Relaxed crystal structures

Sr2Pt4ZnSi3 (P-4m2), relaxed in r2SCAN:
{"group": "P-4m2", "cell": {"a": 4.347, "c": 9.828}, "sites": [["Sr", "2g", 0, 0.5, 0.2533], ["Pt", "1a", 0, 0, 0], ["Pt", "1b", 0.5, 0.5, 0], ["Pt", "2g", 0, 0.5, 0.631], ["Zn", "1c", 0.5, 0.5, 0.5], ["Si", "1d", 0, 0, 0.5], ["Si", "2g", 0, 0.5, 0.8771]]}

Y2Ni4AlSi3 (P-4m2), relaxed in r2SCAN:
{"group": "P-4m2", "cell": {"a": 3.939, "c": 9.644}, "sites": [["Y", "2g", 0, 0.5, 0.2465], ["Ni", "1a", 0, 0, 0], ["Ni", "1b", 0.5, 0.5, 0], ["Ni", "2g", 0, 0.5, 0.6359], ["Al", "1c", 0.5, 0.5, 0.5], ["Si", "1d", 0, 0, 0.5], ["Si", "2g", 0, 0.5, 0.8735]]}

Y2Ni4GaSi3 (P-4m2), relaxed in r2SCAN:
{"group": "P-4m2", "cell": {"a": 3.956, "c": 9.56}, "sites": [["Y", "2g", 0, 0.5, 0.2482], ["Ni", "1a", 0, 0, 0], ["Ni", "1b", 0.5, 0.5, 0], ["Ni", "2g", 0, 0.5, 0.6347], ["Ga", "1c", 0.5, 0.5, 0.5], ["Si", "1d", 0, 0, 0.5], ["Si", "2g", 0, 0.5, 0.8736]]}

Y2Ni4ZnSi3 (P-4m2), relaxed in r2SCAN:
{"group": "P-4m2", "cell": {"a": 3.967, "c": 9.493}, "sites": [["Y", "2g", 0, 0.5, 0.2485], ["Ni", "1a", 0, 0, 0], ["Ni", "1b", 0.5, 0.5, 0], ["Ni", "2g", 0, 0.5, 0.6348], ["Zn", "1c", 0.5, 0.5, 0.5], ["Si", "1d", 0, 0, 0.5], ["Si", "2g", 0, 0.5, 0.8737]]}

Y2Ni4AlSi3 (P-4m2), relaxed in PBEsol:
{"group": "P-4m2", "cell": {"a": 3.922, "c": 9.589}, "sites": [["Y", "2g", 0, 0.5, 0.2458], ["Ni", "1a", 0, 0, 0], ["Ni", "1b", 0.5, 0.5, 0], ["Ni", "2g", 0, 0.5, 0.6362], ["Al", "1c", 0.5, 0.5, 0.5], ["Si", "1d", 0, 0, 0.5], ["Si", "2g", 0, 0.5, 0.8731]]}
